Relaxed point defects in ZrSi (Pnma)

Each is one defect in a periodic cell, named by the atoms that it adds and removes. Nearby atoms may have rearranged, and its site needn't be the most stable one. Unless it was free, the lattice is the bulk crystal's, which may come from another functional.

Cu in place of one Zr atom (CuSi24Zr23), relaxed in r2SCAN:
48
Lattice="7.0059 -3.7936 -5.317 14.0117 -7.5873 0 -7.0059 -7.5873 0" pbc="T T T"
Cu 1.148 -9.782 -5.011
Zr 15.254 -14.252 -4.653
Si 10.21 -16.128 -4.573
Zr 8.235 -14.235 -4.637
Si 3.153 -12.305 -4.598
Si 10.23 -12.345 -4.592
Si 17.218 -12.342 -4.577
Zr 8.242 -10.45 -4.648
Zr 15.246 -10.436 -4.638
Si 3.216 -8.568 -4.594
Si 10.231 -8.55 -4.578
Zr 8.252 -6.664 -4.633
Si 6.721 -12.344 -3.377
Si 13.732 -12.342 -3.37
Si -0.266 -8.595 -3.397
Si 6.717 -8.546 -3.374
Si 13.718 -8.54 -3.374
Si 6.777 -4.709 -3.398
Zr 11.76 -14.244 -3.31
Zr 4.769 -10.453 -3.299
Zr 11.754 -10.444 -3.3
Zr 4.753 -6.644 -3.305
Zr 11.753 -6.645 -3.31
Zr 4.705 -2.86 -3.291
Zr 9.281 -16.132 -1.981
Zr 2.271 -12.344 -1.98
Zr 9.306 -12.326 -2.01
Zr 2.275 -8.556 -1.997
Zr 9.284 -8.549 -1.982
Zr 2.274 -4.747 -1.982
Si 7.307 -14.224 -1.921
Si 0.316 -10.451 -1.916
Si 7.311 -10.443 -1.93
Si 14.314 -10.439 -1.899
Si 0.305 -6.666 -1.94
Si 7.297 -6.641 -1.934
Zr 5.75 -12.326 -0.665
Si 3.803 -10.442 -0.729
Si 10.819 -10.444 -0.703
Zr -1.217 -8.556 -0.657
Zr 5.782 -8.55 -0.655
Si -3.214 -6.657 -0.727
Si 3.8 -6.656 -0.722
Si 10.803 -6.646 -0.708
Zr -1.225 -4.762 -0.654
Zr 5.773 -4.751 -0.66
Si 3.803 -2.846 -0.691
Zr 12.786 -8.521 -0.639

Cu in place of one Si atom (CuSi23Zr24), relaxed in r2SCAN:
48
Lattice="7.0059 -3.7936 -5.317 14.0117 -7.5873 0 -7.0059 -7.5873 0" pbc="T T T"
Zr 1.247 -10.43 -4.682
Zr 8.24 -10.435 -4.655
Zr 15.241 -10.428 -4.66
Si 10.209 -16.119 -4.59
Zr 8.239 -14.223 -4.643
Zr 15.244 -14.232 -4.648
Si 3.211 -12.331 -4.594
Si 10.219 -12.333 -4.588
Si 17.213 -12.326 -4.592
Si 3.211 -8.532 -4.588
Si 10.216 -8.533 -4.596
Zr 8.234 -6.632 -4.65
Si 6.715 -12.331 -3.381
Si 13.722 -12.33 -3.38
Si 6.714 -8.533 -3.382
Si 13.719 -8.532 -3.383
Zr 11.754 -14.233 -3.323
Zr 4.735 -10.429 -3.323
Zr 11.742 -10.43 -3.323
Si -0.27 -8.583 -3.34
Zr 4.742 -6.628 -3.324
Zr 11.744 -6.637 -3.325
Si 6.735 -4.693 -3.342
Zr 4.698 -2.846 -3.339
Zr 9.277 -16.123 -1.994
Zr 2.275 -12.329 -1.999
Zr 9.279 -12.332 -1.994
Cu 0.252 -10.433 -1.986
Zr 2.281 -8.54 -1.993
Zr 9.27 -8.537 -1.998
Zr 2.268 -4.743 -1.992
Si 7.295 -14.225 -1.928
Si 7.299 -10.438 -1.93
Si 14.305 -10.429 -1.933
Si 0.289 -6.652 -1.937
Si 7.292 -6.63 -1.938
Zr 5.775 -12.328 -0.656
Si 3.784 -10.436 -0.732
Si 10.802 -10.432 -0.724
Zr -1.237 -8.537 -0.653
Zr 5.775 -8.545 -0.662
Zr 12.778 -8.536 -0.658
Si -3.202 -6.641 -0.728
Si 3.8 -6.646 -0.731
Si 10.8 -6.634 -0.735
Zr -1.23 -4.738 -0.664
Zr 5.764 -4.747 -0.653
Si 3.814 -2.846 -0.737
